Relaxed crystal structures

Ge3Si (P-4m2), relaxed in r2SCAN+rVV10:
{"group": "P-4m2", "cell": {"a": 3.955, "c": 5.586}, "sites": [["Ge", "1a", 0, 0, 0], ["Ge", "2g", 0, 0.5, 0.2556], ["Si", "1c", 0.5, 0.5, 0.5]]}

Cs4Ge11Si12 (Pm-3n), relaxed in r2SCAN+rVV10:
{"group": "Pm-3n", "cell": {"a": 10.666}, "sites": [["Cs", "2a", 0, 0, 0], ["Cs", "6d", 0.25, 0.5, 0], ["Ge", "6c", 0.25, 0, 0.5], ["Ge", "16i", 0.1839, 0.1839, 0.1839], ["Si", "24k", 0, 0.3052, 0.1157]]}

Cs3KGe11Si12 (Pm-3n), relaxed in r2SCAN+rVV10:
{"group": "Pm-3n", "cell": {"a": 10.61}, "sites": [["K", "2a", 0, 0, 0], ["Cs", "6d", 0.25, 0.5, 0], ["Ge", "6c", 0.25, 0, 0.5], ["Ge", "16i", 0.1827, 0.1827, 0.1827], ["Si", "24k", 0, 0.3027, 0.1147]]}

Ba2Ge3Si (P-3m1), relaxed in r2SCAN+rVV10:
{"group": "P-3m1", "cell": {"a": 8.353, "c": 5.35}, "sites": [["Ba", "1a", 0, 0, 0], ["Ba", "3e", 0.5, 0, 0], ["Ge", "6i", 0.1692, 0.8308, 0.4164], ["Si", "2d", "1/3", "2/3", 0.5769]]}

Ba3Ge5Si (P31m), relaxed in r2SCAN+rVV10:
{"group": "P31m", "cell": {"a": 7.258, "c": 5.35}, "sites": [["Ba", "3c", 0.6678, 0, 0], ["Ge", "3c", 0.3286, 0, 0.4184], ["Ge", "2b", "1/3", "2/3", 0.5879], ["Si", "1a", 0, 0, 0.5773]]}

Ba2Ge3Si (Imm2), relaxed in r2SCAN+rVV10:
{"group": "Imm2", "cell": {"a": 4.677, "b": 4.801, "c": 14.503}, "sites": [["Ba", "2a", 0, 0, 0], ["Ba", "2b", 0, 0.5, 0.2514], ["Si", "2a", 0, 0, 0.4179], ["Ge", "2a", 0, 0, 0.5816], ["Ge", "2b", 0, 0.5, 0.6676], ["Ge", "2b", 0, 0.5, 0.8364]]}

Ba2Ge3Si (Pnma), relaxed in r2SCAN+rVV10:
{"group": "Pnma", "cell": {"a": 9.05, "b": 6.782, "c": 11.625}, "sites": [["Ba", "4c", 0.0139, 0.25, 0.6941], ["Ba", "4c", 0.8421, 0.25, 0.0955], ["Ge", "4c", 0.424, 0.25, 0.0881], ["Si", "4c", 0.1983, 0.25, 0.9648], ["Ge", "8d", 0.1921, 0.0632, 0.1458]]}

Ba2Ge3Si (R32), relaxed in r2SCAN+rVV10:
{"group": "R32", "cell": {"a": 9.659, "c": 11.978}, "sites": [["Ba", "3a", 0, 0, 0], ["Ba", "9e", 0.7523, 0, 0.5], ["Si", "6c", 0, 0, 0.2964], ["Ge", "18f", 0.5466, 0.6003, 0.3997]]}
